Relaxed structures: Fm-3m Li2Se(111) on R-3c Ga2O3(0001)

4 cells of Li2Se(111) on 3 of Ga2O3(0001), with [01-1] along [10-10]; the film is strained by +2.5% and +2.5% in the plane and −0.9% along its normal. The learned potential PET-MAD placed the film on the substrate, for up to three pairs of terminations. DFT then relaxed up to 6 Å on each side of the interface, with the rest of the substrate held and the rest of the film rigid, and the same atoms of each slab alone.

The strained slab of Fm-3m Li2Se(111) alone (48 Li and 24 Se atoms), relaxed in r2SCAN+rVV10:
72
Lattice="0 8.6351 0 -7.4782 -4.3175 0 0 0 32" pbc="T T F"
Li -6.234 -2.149 6.882
Li -2.497 0.01 6.888
Li -6.233 2.17 6.881
Li -2.496 4.328 6.886
Se -3.742 -2.15 7.488
Se -0.003 0.009 7.489
Se -3.742 2.168 7.489
Se -0.002 4.327 7.488
Li -1.247 2.173 8.349
Li -1.246 6.492 8.347
Li -4.992 0.015 8.351
Li -4.989 4.332 8.355
Li -3.742 -2.147 10.051
Li -0.006 0.01 10.053
Li -3.745 2.167 10.052
Li -0.007 4.327 10.054
Se -4.991 0.012 10.901
Se -1.251 2.17 10.9
Se -4.99 4.328 10.901
Se -1.252 6.488 10.9
Li -6.238 -2.146 11.721
Li -2.499 0.013 11.721
Li -6.238 2.172 11.721
Li -2.499 4.33 11.721
Li -4.992 0.014 13.45
Li -1.253 2.173 13.45
Li -4.992 4.332 13.45
Li -1.253 6.491 13.45
Se -6.238 -2.144 14.29
Se -2.499 0.015 14.29
Se -6.238 2.173 14.29
Se -2.499 4.332 14.29
Li -3.745 -2.146 15.129
Li -0.006 0.013 15.129
Li -3.745 2.172 15.129
Li -0.006 4.33 15.129
Li -6.238 -2.144 16.858
Li -2.499 0.014 16.858
Li -6.238 2.173 16.858
Li -2.499 4.332 16.858
Se -3.745 -2.144 17.698
Se -0.006 0.015 17.698
Se -3.745 2.173 17.698
Se -0.006 4.332 17.698
Li -4.992 0.013 18.537
Li -1.253 2.172 18.537
Li -4.992 4.33 18.537
Li -1.253 6.489 18.537
Li -3.745 -2.144 20.266
Li -0.006 0.015 20.266
Li -3.745 2.173 20.266
Li -0.006 4.332 20.266
Se -4.992 0.011 21.087
Se -1.252 2.169 21.087
Se -4.992 4.328 21.087
Se -1.252 6.487 21.087
Li -6.236 -2.149 21.936
Li -2.497 0.01 21.936
Li -6.236 2.169 21.936
Li -2.497 4.328 21.936
Li -4.991 0.019 23.637
Li -1.252 2.178 23.637
Li -4.991 4.337 23.637
Li -1.252 6.495 23.637
Se -6.234 -2.147 24.508
Se -2.495 0.012 24.508
Se -6.234 2.171 24.508
Se -2.495 4.33 24.508
Li -3.743 -2.145 25.119
Li -0.004 0.013 25.119
Li -3.743 2.172 25.119
Li -0.004 4.331 25.119
